Relaxed crystal structures

FeSn(BO3)2 (R-3), relaxed in r2SCAN:
{"group": "R-3", "cell": {"a": 4.737, "c": 15.139}, "sites": [["Fe", "3a", 0, 0, 0], ["Sn", "3b", 0, 0, 0.5], ["B", "6c", 0, 0, 0.247], ["O", "18f", 0.0055, 0.2933, 0.2473]]}

SnV(BO3)2 (R-3), relaxed in r2SCAN:
{"group": "R-3", "cell": {"a": 4.751, "c": 15.113}, "sites": [["V", "3a", 0, 0, 0], ["Sn", "3b", 0, 0, 0.5], ["B", "6c", 0, 0, 0.2469], ["O", "18f", 0.0067, 0.293, 0.2472]]}

EuSn(BO3)2 (R-3), relaxed in r2SCAN:
{"group": "R-3", "cell": {"a": 4.951, "c": 16.83}, "sites": [["Eu", "3a", 0, 0, 0], ["Sn", "3b", 0, 0, 0.5], ["B", "6c", 0, 0, 0.2361], ["O", "18f", 0.0448, 0.2976, 0.2391]]}
